Relaxed surfaces of RaCaNi (P21/m)

Miller indices refer to the conventional cell with roughly a = 6.1 Å, b = 4.1 Å, c = 8.3 Å, beta = 100.3°. A slab's termination, or an adsorbate's site, needn't be the most stable one. Unless it was free, the lattice is the bulk crystal's, which may come from another functional.

A (001) slab (2 Ca, 2 Ni and 2 Ra atoms), relaxed in RPBE:
6
Lattice="4.2325 0 0 0 6.023 0 0 0 21.446" pbc="T T F"
Ra 3.174 5.268 7.935
Ca 1.058 2.177 9.606
Ni 1.058 5.418 10.482
Ni 3.174 0.605 10.964
Ca 3.174 3.846 11.84
Ra 1.058 0.755 13.511

A (001) slab (4 Ca, 4 Ni and 4 Ra atoms), relaxed in RPBE with the first 6 atoms held:
12
Lattice="4.2325 6.023 0 -4.2325 6.023 0 0 0 21.446" pbc="T T F"
Ra -1.058 5.268 6.685
Ra 3.174 5.268 6.685
Ca 1.058 2.177 8.356
Ca 1.058 8.2 8.356
Ni -3.174 5.418 9.232
Ni 1.058 5.418 9.232
Ni -1.058 6.616 9.703
Ni 3.174 6.616 9.703
Ca -1.06 3.844 10.598
Ca -1.056 9.867 10.598
Ra -3.174 6.776 12.261
Ra 1.058 6.768 12.262
